Relaxed structures from a DFT study of interstitial C at the coincidence interface of RuAl(110) with Si-terminated 3C-SiC(111)

They can include metastable forms and reference structures, such as a clean host or a free molecule. Learned potentials proposed many of the starting structures, and made any amorphous part.

A slab (Al78C81Ru78Si80, net moment 11 μB), relaxed in r2SCAN with the first 66 atoms held:
317
Lattice="-8.9482 8.4365 0 -5.9655 -12.6547 0 0 0 33.66" pbc="T T F"
Si -3.815 -3.89 14.043
Si -0.074 -0.059 14.044
Si -10.504 2.497 14.022
Si -5.266 -9.76 14.102
Si -7.515 -7.658 14.121
Si -4.512 -6.818 14.068
Si -9.772 -5.571 14.098
Si -6.78 -4.674 14.054
Si -11.979 -3.455 14.092
Si -9.026 -2.583 14.074
Si -6.049 -1.75 14.074
Si -3.044 -0.958 14.117
Si -11.249 -0.465 14.066
Si -8.294 0.38 14.081
Si -5.274 1.254 14.079
Si -2.323 2.077 14.072
Si -7.533 3.328 14.097
Si -4.564 4.195 14.066
Si -9.776 5.386 14.07
Si -6.815 6.277 14.053
C -4.012 -8.504 14.644
C -8.513 -4.281 14.636
C -10.742 -2.168 14.622
C -6.299 4.602 14.642
C -7.003 -9.369 14.675
C -9.242 -7.257 14.709
C -3.278 -5.556 14.661
C -11.516 -5.171 14.701
C -5.529 -3.414 14.696
C -2.553 -2.675 14.686
C -7.768 -1.312 14.749
C -4.812 -0.457 14.726
C -10.011 0.809 14.672
C -7.011 1.589 14.706
C -4.04 2.533 14.726
C -9.258 3.713 14.658
C -8.579 6.693 14.696
C -6.235 -6.356 14.803
C -13.73 -3.068 14.751
C -1.851 0.372 14.762
Ru -6.372 -0.106 16.366
Ru -6.388 -4.475 16.504
Ru -9.369 -4.341 16.546
Ru -3.488 -0.151 16.487
Ru -0.463 -0.214 16.475
Ru -9.481 -8.559 16.567
Ru -6.478 -8.618 16.611
Ru -12.351 -4.352 16.628
Ru -3.326 -4.41 16.563
Ru -9.439 -0.077 16.608
Al -11.008 1.851 16.601
Al -7.975 -6.51 16.725
Al -10.937 -6.439 16.668
Al -4.968 -2.362 16.663
Al -13.923 -2.303 16.742
Al -2.024 -2.256 16.685
Al -10.909 -2.214 16.676
Al -7.884 -2.237 16.699
Ru -12.575 -0.149 16.739
Al -7.847 1.945 16.654
Al -4.851 2.02 16.721
Ru -6.439 4.141 16.685
Al -7.944 6.161 16.658
Al -7.885 -10.7 16.758
Al -4.991 -6.472 16.762
Ru -9.382 3.953 16.754
Si -5.338 -9.701 6.504
Si -7.564 -7.611 6.519
Si -4.591 -6.765 6.51
Si -9.779 -5.51 6.52
Si -6.808 -4.666 6.521
Si -3.834 -3.812 6.504
Si -9.023 -2.555 6.514
Si -6.063 -1.706 6.511
Si -3.094 -0.865 6.514
Si -11.295 -0.419 6.506
Si -0.131 -0.042 6.513
Si -8.303 0.4 6.506
Si -5.321 1.243 6.515
Si -2.344 2.082 6.516
Si -10.543 2.509 6.501
Si -7.565 3.346 6.508
Si -4.574 4.193 6.52
Si -9.809 5.456 6.513
Si -6.838 6.286 6.514
Si -12.04 -3.395 6.851
C -7.061 -9.308 7.13
C -4.078 -8.464 7.121
C -9.297 -7.197 7.138
C -6.317 -6.358 7.139
C -3.332 -5.513 7.108
C -11.534 -5.098 7.105
C -8.546 -4.247 7.134
C -5.565 -3.402 7.125
C -13.781 -2.98 7.093
C -2.586 -2.558 7.128
C -10.78 -2.133 7.096
C -7.798 -1.291 7.132
C -4.82 -0.448 7.135
C -1.841 0.392 7.14
C -10.038 0.814 7.123
C -7.056 1.657 7.126
C -4.071 2.502 7.135
C -9.296 3.766 7.12
C -6.311 4.609 7.123
C -8.556 6.716 7.133
Si -7.054 -9.307 9.032
Si -4.072 -8.467 9.028
Si -9.287 -7.205 9.039
Si -6.307 -6.364 9.038
Si -3.326 -5.519 9.012
Si -8.535 -4.254 9.041
Si -5.557 -3.409 9.025
Si -2.583 -2.567 9.027
Si -7.787 -1.297 9.032
Si -4.814 -0.454 9.035
Si -1.84 0.384 9.038
Si -10.035 0.813 9.023
Si -7.051 1.653 9.026
Si -4.067 2.498 9.037
Si -9.293 3.757 9.02
Si -6.312 4.599 9.026
Si -8.555 6.705 9.037
Si -11.528 -5.101 9.067
Si -13.776 -2.983 9.06
Si -10.773 -2.138 9.063
C -6.555 -11.005 9.649
C -11.028 -6.79 9.648
C -5.056 -5.104 9.639
C -13.27 -4.681 9.648
C -2.078 -4.262 9.636
C -12.514 -1.73 9.646
C -9.524 -0.882 9.638
C -11.771 1.224 9.634
C -8.784 2.065 9.641
C -5.801 2.912 9.646
C -8.043 5.013 9.647
C -8.781 -8.895 9.661
C -5.801 -8.059 9.658
C -8.041 -5.947 9.662
C -10.274 -3.838 9.66
C -7.288 -2.992 9.651
C -4.313 -2.146 9.654
C -1.337 -1.307 9.659
C -6.545 -0.036 9.657
C -3.565 0.803 9.664
Si -5.049 -5.112 11.533
Si -2.075 -4.268 11.533
Si -9.524 -0.885 11.546
Si -11.764 1.212 11.535
Si -8.777 2.058 11.541
Si -5.797 2.916 11.546
Si -8.044 5.001 11.55
Si -6.545 -11.003 11.556
Si -8.778 -8.89 11.566
Si -5.79 -8.066 11.565
Si -11.029 -6.794 11.555
Si -8.032 -5.955 11.564
Si -13.264 -4.684 11.553
Si -10.27 -3.843 11.575
Si -7.284 -2.996 11.551
Si -4.31 -2.156 11.552
Si -12.502 -1.734 11.561
Si -1.335 -1.32 11.559
Si -6.543 -0.034 11.559
Si -3.561 0.801 11.565
C -3.81 -3.849 12.146
C -11.251 -0.473 12.144
C -10.515 2.471 12.134
C -5.283 -9.77 12.176
C -7.514 -7.635 12.196
C -4.548 -6.798 12.163
C -9.774 -5.544 12.182
C -6.776 -4.695 12.159
C -12.014 -3.436 12.172
C -9.008 -2.576 12.166
C -6.039 -1.73 12.176
C -3.068 -0.897 12.201
C -0.092 -0.045 12.161
C -8.276 0.367 12.167
C -5.286 1.23 12.178
C -2.311 2.061 12.175
C -7.527 3.307 12.17
C -4.55 4.178 12.154
C -9.775 5.424 12.16
C -6.809 6.278 12.155
Ru -6.446 -10.722 18.744
Al -7.96 -8.583 18.7
Ru -12.399 -6.477 18.74
Ru -3.458 -6.504 18.744
Ru -9.442 -6.443 18.726
Al -13.894 -4.376 18.742
Al -7.915 -4.358 18.679
Al -4.936 -4.378 18.68
Ru -9.409 -2.259 18.699
Ru -6.425 -2.257 18.674
Ru -12.408 -2.235 18.73
Ru -3.476 -2.239 18.698
Al -10.873 -0.155 18.743
Al -4.966 -0.153 18.693
Al -1.941 -0.172 18.724
Al -7.915 -0.146 18.701
Ru -3.441 1.929 18.742
Ru -9.438 2 18.672
Ru -6.422 1.955 18.698
Al -4.904 4.069 18.748
Ru -9.422 6.147 18.676
Al -5.018 -8.594 18.823
Ru -6.463 -6.475 18.766
Al -10.94 -4.345 18.76
Al -10.988 4.078 18.792
Al -7.887 4.072 18.831
Ru -9.415 -8.588 20.835
Al -10.914 -6.473 20.846
Ru -9.42 -4.356 20.836
Ru -6.443 -4.358 20.814
Ru -3.484 -4.37 20.843
Al -13.898 -2.258 20.85
Al -10.902 -2.25 20.841
Al -7.932 -2.252 20.829
Al -4.96 -2.254 20.829
Al -1.968 -2.266 20.819
Ru -3.46 -0.159 20.82
Ru -0.468 -0.166 20.83
Ru -9.412 -0.138 20.824
Ru -6.447 -0.148 20.814
Al -10.903 1.962 20.846
Al -7.942 1.964 20.826
Al -4.95 1.953 20.843
Ru -9.432 4.067 20.849
Al -7.931 6.167 20.832
Al -7.93 -10.715 20.852
Ru -6.478 -8.592 20.855
Al -7.955 -6.466 20.85
Al -4.953 -6.484 20.859
Ru -12.408 -4.369 20.854
Ru -12.397 -0.145 20.857
Ru -6.422 4.06 20.861
Al -4.976 -8.584 22.922
Al -13.9 -4.37 22.95
Al -7.94 -4.359 22.945
Al -4.965 -4.369 22.944
Ru -3.456 -2.268 22.942
Al -4.934 -0.151 22.909
Al -1.968 -0.157 22.924
Al -10.912 4.063 22.95
Ru -9.424 6.173 22.947
Ru -6.445 -10.703 22.956
Al -7.946 -8.584 22.953
Ru -12.408 -6.476 22.956
Ru -9.432 -6.471 22.96
Ru -6.456 -6.47 22.953
Ru -3.455 -6.48 22.97
Al -10.911 -4.361 22.958
Ru -12.402 -2.254 22.964
Ru -9.424 -2.255 22.978
Ru -6.448 -2.252 22.958
Al -10.889 -0.146 22.954
Al -7.95 -0.147 22.95
Ru -9.419 1.963 22.981
Ru -6.447 1.957 22.96
Ru -3.458 1.96 22.95
Al -7.931 4.068 22.956
Al -4.944 4.071 22.955
Al -7.937 -10.694 25.048
Ru -9.42 -8.573 25.043
Ru -6.459 -8.584 25.034
Ru -12.412 -4.364 25.049
Ru -6.454 -4.351 25.033
Ru -3.451 -4.381 25.029
Al -13.92 -2.269 25.05
Al -1.967 -2.274 25.049
Ru -3.445 -0.153 25.022
Ru -0.489 -0.161 25.03
Ru -12.457 -0.148 25.002
Ru -6.393 -0.149 24.999
Al -4.931 1.97 25.046
Al -10.922 -6.468 25.066
Al -7.938 -6.46 25.059
Al -4.979 -6.464 25.057
Ru -9.43 -4.345 25.082
Al -4.929 -2.27 25.051
Al -10.925 -2.242 25.101
Al -7.932 -2.236 25.095
Ru -9.425 -0.15 25.081
Al -10.915 1.939 25.098
Al -7.923 1.943 25.101
Ru -9.418 4.048 25.081
Ru -6.439 4.068 25.051
Al -7.932 6.172 25.06
Ru -6.462 -10.708 27.145
Al -7.931 -8.565 27.135
Al -5.033 -8.572 27.127
Al -13.948 -4.417 27.122
Al -4.951 -4.367 27.111
Al -10.928 -4.336 27.14
Al -7.936 -4.312 27.134
Ru -3.432 -2.286 27.149
Al -4.869 -0.16 27.121
Al -1.973 -0.166 27.125
Al -7.554 -0.135 27.15
Ru -3.442 1.976 27.146
Al -10.917 4.017 27.128
Al -7.924 4.039 27.14
Al -4.908 4.121 27.131
Ru -12.412 -6.476 27.159
Ru -9.418 -6.439 27.16
Ru -6.473 -6.444 27.157
Ru -3.529 -6.442 27.156
Ru -12.506 -2.315 27.16
Ru -6.373 -2.293 27.157
Al -11.296 -0.165 27.152
Ru -6.346 2.014 27.158
Ru -9.438 6.143 27.152
Ru -9.425 -1.998 27.262
Ru -9.424 1.7 27.26
C -9.425 -0.149 27.771

A slab (Al78C81Ru78Si80, net moment 8.2 μB), relaxed in r2SCAN with the first 66 atoms held:
317
Lattice="-8.9482 8.4365 0 -5.9655 -12.6547 0 0 0 33.66" pbc="T T F"
Si -3.815 -3.89 14.043
Si -0.074 -0.059 14.044
Si -10.504 2.497 14.022
Si -5.266 -9.76 14.102
Si -7.515 -7.658 14.121
Si -4.512 -6.818 14.068
Si -9.772 -5.571 14.098
Si -6.78 -4.674 14.054
Si -11.979 -3.455 14.092
Si -9.026 -2.583 14.074
Si -6.049 -1.75 14.074
Si -3.044 -0.958 14.117
Si -11.249 -0.465 14.066
Si -8.294 0.38 14.081
Si -5.274 1.254 14.079
Si -2.323 2.077 14.072
Si -7.533 3.328 14.097
Si -4.564 4.195 14.066
Si -9.776 5.386 14.07
Si -6.815 6.277 14.053
C -4.012 -8.504 14.644
C -8.513 -4.281 14.636
C -10.742 -2.168 14.622
C -6.299 4.602 14.642
C -7.003 -9.369 14.675
C -9.242 -7.257 14.709
C -3.278 -5.556 14.661
C -11.516 -5.171 14.701
C -5.529 -3.414 14.696
C -2.553 -2.675 14.686
C -7.768 -1.312 14.749
C -4.812 -0.457 14.726
C -10.011 0.809 14.672
C -7.011 1.589 14.706
C -4.04 2.533 14.726
C -9.258 3.713 14.658
C -8.579 6.693 14.696
C -6.235 -6.356 14.803
C -13.73 -3.068 14.751
C -1.851 0.372 14.762
Ru -6.372 -0.106 16.366
Ru -6.388 -4.475 16.504
Ru -9.369 -4.341 16.546
Ru -3.488 -0.151 16.487
Ru -0.463 -0.214 16.475
Ru -9.481 -8.559 16.567
Ru -6.478 -8.618 16.611
Ru -12.351 -4.352 16.628
Ru -3.326 -4.41 16.563
Ru -9.439 -0.077 16.608
Al -11.008 1.851 16.601
Al -7.975 -6.51 16.725
Al -10.937 -6.439 16.668
Al -4.968 -2.362 16.663
Al -13.923 -2.303 16.742
Al -2.024 -2.256 16.685
Al -10.909 -2.214 16.676
Al -7.884 -2.237 16.699
Ru -12.575 -0.149 16.739
Al -7.847 1.945 16.654
Al -4.851 2.02 16.721
Ru -6.439 4.141 16.685
Al -7.944 6.161 16.658
Al -7.885 -10.7 16.758
Al -4.991 -6.472 16.762
Ru -9.382 3.953 16.754
C -10.04 0.81 5.734
Si -5.327 -9.736 6.487
Si -7.568 -7.615 6.508
Si -4.603 -6.772 6.481
Si -9.804 -5.506 6.513
Si -6.817 -4.67 6.509
Si -3.83 -3.808 6.485
Si -12.044 -3.386 6.495
Si -9.045 -2.574 6.489
Si -6.064 -1.698 6.492
Si -3.091 -0.862 6.511
Si -0.115 -0.027 6.51
Si -5.324 1.236 6.497
Si -2.342 2.079 6.509
Si -7.549 3.37 6.481
Si -4.572 4.197 6.511
Si -9.811 5.458 6.495
Si -6.818 6.316 6.507
Si -11.237 -0.395 6.625
Si -8.385 0.418 6.625
Si -10.525 2.439 6.617
C -7.053 -9.307 7.118
C -4.051 -8.457 7.08
C -9.296 -7.196 7.13
C -6.314 -6.36 7.128
C -3.318 -5.534 7.071
C -11.534 -5.073 7.123
C -8.547 -4.251 7.128
C -5.568 -3.401 7.108
C -13.771 -2.983 7.117
C -2.587 -2.562 7.12
C -10.769 -2.116 7.091
C -7.826 -1.28 7.089
C -4.826 -0.448 7.13
C -1.842 0.39 7.134
C -7.089 1.658 7.083
C -4.081 2.499 7.125
C -9.296 3.739 7.083
C -6.309 4.618 7.115
C -8.558 6.708 7.12
C -10.046 0.819 7.419
Si -7.052 -9.315 9.023
Si -4.066 -8.474 9.029
Si -9.292 -7.204 9.031
Si -6.309 -6.367 9.028
Si -3.324 -5.526 9.017
Si -11.532 -5.091 9.026
Si -8.543 -4.256 9.03
Si -5.558 -3.406 9.014
Si -13.768 -2.988 9.022
Si -2.582 -2.564 9.022
Si -10.775 -2.142 9.035
Si -7.8 -1.296 9.033
Si -4.814 -0.452 9.032
Si -1.835 0.388 9.034
Si -7.057 1.656 9.03
Si -4.066 2.497 9.03
Si -9.289 3.753 9.025
Si -6.307 4.609 9.019
Si -8.552 6.711 9.025
Si -10.036 0.807 9.213
C -6.551 -11.006 9.647
C -5.798 -8.061 9.644
C -11.029 -6.784 9.643
C -5.054 -5.104 9.623
C -13.27 -4.68 9.641
C -2.076 -4.265 9.626
C -10.276 -3.835 9.649
C -7.289 -2.99 9.636
C -4.313 -2.147 9.646
C -12.51 -1.732 9.636
C -6.55 -0.036 9.646
C -5.805 2.912 9.633
C -8.045 5.012 9.635
C -8.781 -8.896 9.652
C -8.04 -5.947 9.654
C -1.337 -1.308 9.653
C -9.522 -0.904 9.688
C -3.566 0.802 9.659
C -11.791 1.228 9.681
C -8.772 2.079 9.688
Si -6.544 -11.004 11.548
Si -11.029 -6.793 11.545
Si -5.05 -5.111 11.529
Si -13.263 -4.683 11.54
Si -2.074 -4.268 11.533
Si -7.285 -2.996 11.546
Si -4.31 -2.155 11.549
Si -5.795 2.917 11.543
Si -8.042 5.005 11.546
Si -8.778 -8.892 11.56
Si -5.792 -8.07 11.561
Si -8.034 -5.956 11.557
Si -10.273 -3.844 11.564
Si -12.502 -1.738 11.552
Si -1.333 -1.318 11.555
Si -9.52 -0.901 11.574
Si -6.543 -0.033 11.559
Si -3.56 0.801 11.562
Si -11.781 1.214 11.567
Si -8.765 2.069 11.574
C -3.81 -3.85 12.14
C -10.516 2.472 12.14
C -4.549 4.177 12.15
C -5.282 -9.77 12.173
C -7.514 -7.636 12.191
C -4.559 -6.795 12.171
C -9.774 -5.544 12.178
C -6.776 -4.695 12.152
C -12.013 -3.437 12.17
C -9.005 -2.587 12.175
C -6.039 -1.73 12.171
C -3.068 -0.898 12.198
C -11.253 -0.475 12.151
C -0.092 -0.046 12.16
C -8.274 0.366 12.175
C -5.287 1.23 12.174
C -2.311 2.06 12.175
C -7.519 3.315 12.179
C -9.775 5.423 12.156
C -6.809 6.279 12.151
Ru -6.447 -10.723 18.744
Al -7.958 -8.584 18.705
Ru -12.399 -6.479 18.741
Ru -3.459 -6.506 18.741
Ru -9.441 -6.446 18.728
Al -13.895 -4.378 18.741
Al -7.914 -4.36 18.678
Al -4.936 -4.38 18.679
Ru -9.409 -2.262 18.696
Ru -6.423 -2.258 18.671
Ru -12.41 -2.237 18.727
Ru -3.475 -2.24 18.698
Al -10.872 -0.157 18.744
Al -4.962 -0.155 18.696
Al -1.944 -0.174 18.728
Al -7.914 -0.148 18.703
Ru -3.437 1.926 18.742
Ru -9.437 1.997 18.669
Ru -6.419 1.952 18.695
Al -4.901 4.067 18.748
Ru -9.423 6.146 18.678
Al -5.021 -8.595 18.825
Ru -6.464 -6.478 18.766
Al -10.94 -4.347 18.76
Al -10.987 4.077 18.791
Al -7.886 4.071 18.831
Ru -9.41 -8.592 20.84
Al -10.912 -6.476 20.849
Ru -9.416 -4.36 20.834
Ru -6.44 -4.363 20.813
Ru -3.486 -4.372 20.842
Al -13.9 -2.262 20.849
Al -10.907 -2.255 20.83
Al -7.924 -2.255 20.816
Al -4.957 -2.257 20.826
Al -1.97 -2.268 20.822
Ru -6.439 -0.15 20.814
Ru -3.46 -0.162 20.834
Ru -0.471 -0.168 20.834
Ru -9.411 -0.142 20.825
Al -10.908 1.96 20.832
Al -7.936 1.962 20.815
Al -4.944 1.95 20.841
Ru -9.432 4.064 20.849
Al -7.931 6.163 20.834
Al -7.93 -10.718 20.86
Ru -6.474 -8.597 20.869
Al -7.95 -6.471 20.853
Al -4.954 -6.488 20.856
Ru -12.411 -4.374 20.852
Ru -12.401 -0.149 20.855
Ru -6.417 4.058 20.859
Al -10.908 -4.369 22.946
Al -7.927 -4.369 22.94
Al -4.962 -4.374 22.948
Ru -9.419 -2.259 22.947
Ru -6.443 -2.26 22.948
Ru -3.462 -2.266 22.948
Al -10.908 -0.152 22.942
Al -7.928 -0.151 22.937
Al -4.952 -0.155 22.939
Al -1.968 -0.158 22.944
Al -10.921 4.063 22.945
Al -7.93 4.064 22.945
Ru -6.44 -10.703 22.965
Al -7.943 -8.592 22.972
Al -4.953 -8.59 22.952
Ru -12.407 -6.48 22.959
Ru -9.425 -6.477 22.964
Ru -6.447 -6.482 22.961
Ru -3.456 -6.48 22.958
Al -13.903 -4.375 22.952
Ru -12.404 -2.262 22.955
Ru -9.421 1.957 22.951
Ru -6.441 1.955 22.951
Ru -3.461 1.952 22.96
Al -4.938 4.066 22.957
Ru -9.427 6.169 22.951
Ru -12.404 -4.371 25.044
Ru -9.421 -4.371 25.044
Ru -6.443 -4.371 25.046
Ru -3.459 -4.372 25.041
Ru -12.405 -0.153 25.044
Ru -9.423 -0.155 25.039
Ru -6.442 -0.155 25.041
Ru -3.461 -0.156 25.043
Ru -0.479 -0.155 25.046
Ru -9.423 4.064 25.043
Ru -6.443 4.065 25.045
Al -7.934 -10.7 25.064
Ru -9.427 -8.591 25.058
Ru -6.44 -8.592 25.054
Al -10.915 -6.481 25.064
Al -7.933 -6.482 25.066
Al -4.952 -6.481 25.06
Al -13.896 -2.264 25.063
Al -10.911 -2.263 25.056
Al -7.931 -2.263 25.054
Al -4.952 -2.265 25.053
Al -1.97 -2.263 25.055
Al -10.913 1.955 25.057
Al -7.931 1.954 25.055
Al -4.952 1.954 25.059
Al -7.935 6.174 25.059
Al -7.932 -8.59 27.139
Al -4.946 -8.591 27.133
Al -13.898 -4.371 27.128
Al -10.914 -4.374 27.128
Al -7.933 -4.375 27.132
Al -4.949 -4.374 27.128
Al -10.912 -0.155 27.126
Al -7.933 -0.156 27.125
Al -4.952 -0.154 27.128
Al -1.969 -0.153 27.13
Ru -9.423 1.956 27.149
Al -10.916 4.065 27.126
Al -7.934 4.065 27.128
Al -4.955 4.063 27.136
Ru -6.44 -10.698 27.158
Ru -12.41 -6.482 27.155
Ru -9.426 -6.482 27.16
Ru -6.439 -6.48 27.159
Ru -3.456 -6.483 27.151
Ru -12.403 -2.264 27.153
Ru -9.422 -2.265 27.152
Ru -6.441 -2.265 27.151
Ru -3.461 -2.263 27.151
Ru -6.444 1.951 27.152
Ru -3.46 1.954 27.158
Ru -9.426 6.175 27.151
